Relaxed structures: Pm-3m FeCo(110) on F-43m BeTe(110)

2 cells of FeCo(110) on 1 of BeTe(110), with [1-10] along [1-10]; the film is strained by −0.2% and −0.2% in the plane and +0.2% along its normal. The learned potential PET-MAD placed the film on the substrate, for up to three pairs of terminations. DFT then relaxed up to 6 Å on each side of the interface, with the rest of the substrate held and the rest of the film rigid, and the same atoms of each slab alone.

The interface (10 Be, 12 Co, 12 Fe and 10 Te atoms), relaxed in r2SCAN+rVV10:
44
Lattice="3.9915 0 0 0 5.6448 0 0 0 43.2" pbc="T T F"
Te 0.005 1.301 6.527
Be 2.001 2.413 7.168
Be 0.002 0.013 8.608
Te 1.998 4.237 8.691
Te 0.002 1.399 10.655
Be 1.998 2.812 10.682
Be 0 0 12.652
Te 1.996 4.234 12.652
Te 0 1.411 14.648
Be 1.996 2.822 14.648
Be 0 0 16.643
Te 1.996 4.234 16.643
Te 0 1.411 18.639
Be 1.996 2.822 18.639
Te 2.009 4.243 20.613
Be 0.013 0.008 20.652
Be 2.018 2.765 22.521
Te 0.022 1.405 22.671
Te 2.036 4.221 24.518
Be 0.039 0.31 24.906
Co 0.062 4.269 26.607
Fe 2.059 0.157 26.655
Fe 2.06 2.762 26.683
Co 0.064 1.452 26.785
Co 2.064 4.281 28.647
Fe 0.068 0.025 28.66
Co 2.063 1.457 28.692
Fe 0.068 2.902 28.672
Fe 2.071 0.047 30.67
Co 0.074 1.462 30.669
Fe 2.071 2.875 30.675
Co 0.075 4.287 30.675
Fe 0.076 0.051 32.668
Co 2.072 1.463 32.668
Fe 0.076 2.874 32.668
Co 2.072 4.285 32.668
Fe 2.072 0.051 34.672
Co 0.076 1.463 34.672
Fe 2.072 2.874 34.672
Co 0.076 4.285 34.672
Fe 0.076 0.051 36.676
Co 2.072 1.463 36.676
Fe 0.076 2.874 36.676
Co 2.072 4.285 36.676

The strained slab of Pm-3m FeCo(110) alone (12 Co and 12 Fe atoms), relaxed in r2SCAN+rVV10:
24
Lattice="3.9915 0 0 0 5.6448 0 0 0 23.04" pbc="T T F"
Fe 2.322 0.032 6.52
Fe 2.322 2.854 6.52
Co 0.326 1.443 6.613
Co 0.326 4.265 6.613
Fe 0.326 0.032 8.511
Co 2.322 1.443 8.533
Fe 0.326 2.854 8.511
Co 2.322 4.265 8.533
Fe 2.321 0.032 10.529
Co 0.325 1.443 10.533
Fe 2.321 2.854 10.529
Co 0.325 4.265 10.533
Fe 0.325 0.032 12.522
Co 2.321 1.443 12.522
Fe 0.325 2.854 12.522
Co 2.321 4.265 12.522
Fe 2.321 0.032 14.526
Co 0.325 1.443 14.526
Fe 2.321 2.854 14.526
Co 0.325 4.265 14.526
Fe 0.325 0.032 16.53
Co 2.321 1.443 16.53
Fe 0.325 2.854 16.53
Co 2.321 4.265 16.53
